Relaxed point defects in Ni2K2Si2O7 (P63/mcm)

Each is one defect in a periodic cell, named by the atoms that it adds and removes. Nearby atoms may have rearranged, and its site needn't be the most stable one. Unless it was free, the lattice is the bulk crystal's, which may come from another functional.

One O vacancy (K16Ni16O55Si16), relaxed in r2SCAN+U:
103
Lattice="5.0603 -8.7646 0 5.0603 8.7646 0 0 0 13.1121" pbc="T T T"
Ni 5.066 -5.83 0.005
Ni 2.538 1.471 0.005
O 4.273 -7.384 1.192
O 4.118 -4.37 1.193
O 1.744 -3.001 1.188
O 6.807 -3 1.189
O 4.275 -1.36 1.188
O 1.589 0.009 1.194
O 6.649 0.01 1.189
O 4.277 1.381 1.191
O 1.746 3.024 1.194
O 6.805 3.022 1.188
O 4.119 4.395 1.191
O 4.275 7.405 1.186
Si 2.535 -4.372 1.582
Si 0.005 0.01 1.58
Si 5.067 0.01 1.582
Si 2.537 4.395 1.583
O 5.064 -8.755 3.276
K 5.063 -5.833 3.273
O 2.533 -4.375 3.277
O 7.596 -4.37 3.279
K 5.065 -2.913 3.279
K 2.536 -1.454 3.276
K 7.594 -1.453 3.276
O 5.063 0.007 3.277
K 2.537 1.469 3.273
K 7.593 1.47 3.276
K 5.065 2.929 3.279
K 5.066 5.85 3.276
Si 2.534 -4.378 4.973
Si 0.003 0.007 4.97
Si 5.062 0.006 4.973
Si 2.534 4.39 4.973
O 4.281 -7.381 5.363
O 4.116 -4.383 5.365
O 1.743 -3.006 5.363
O 6.8 -3.009 5.37
O 4.271 -1.365 5.364
O 1.587 0.017 5.361
O 6.645 0.007 5.362
O 4.266 1.373 5.367
O 1.74 3.015 5.358
O 6.802 3.017 5.365
O 4.114 4.384 5.369
O 4.272 7.401 5.354
Ni 5.085 -5.869 6.554
Ni 5.059 -2.924 6.554
Ni 2.529 -1.452 6.56
Ni 7.598 -1.448 6.56
Ni 2.494 1.467 6.555
Ni 7.598 1.462 6.559
Ni 5.06 2.92 6.554
Ni 5.067 5.855 6.56
O 3.341 -5.75 7.747
O 6.003 -4.411 7.748
O 3.329 -3.007 7.745
O 0.795 -1.35 7.732
O 5.847 -1.362 7.746
O 3.471 0.017 7.748
O 8.556 0.013 7.733
O 5.853 1.379 7.745
O 3.3 2.992 7.747
O 6.019 4.382 7.747
O 3.316 5.742 7.745
Si 2.542 -4.38 8.137
Si 5.057 0.011 8.137
Si 0.061 0.104 8.071
Si 2.526 4.374 8.141
O 2.543 -4.378 9.831
K 5.07 -2.905 9.833
K 2.53 -1.45 9.823
K 7.614 -1.44 9.814
O 5.06 0.012 9.831
O 0.037 0.061 9.82
K 7.601 1.466 9.823
K 5.07 2.938 9.833
O 2.53 4.378 9.833
K 5.067 5.873 9.815
K 5.061 -5.83 9.859
K 2.542 1.467 9.859
Si 2.537 -4.37 11.525
Si 0.015 0.025 11.512
Si 5.069 0.011 11.525
Si 2.538 4.394 11.528
O 3.328 -5.74 11.921
O 6.016 -4.369 11.921
O 3.329 -3 11.916
O 0.8 -1.351 11.91
O 5.862 -1.358 11.915
O 3.487 0.012 11.92
O 8.552 0.017 11.908
O 0.804 1.391 11.934
O 5.859 1.382 11.916
O 3.33 3.025 11.923
O 6.014 4.397 11.914
O 3.329 5.766 11.911
Ni 5.067 -2.91 13.11
Ni 2.536 -1.448 13.107
Ni 7.6 -1.446 13.104
Ni 7.598 1.47 13.107
Ni 5.068 2.935 13.11
Ni 5.068 5.857 13.104
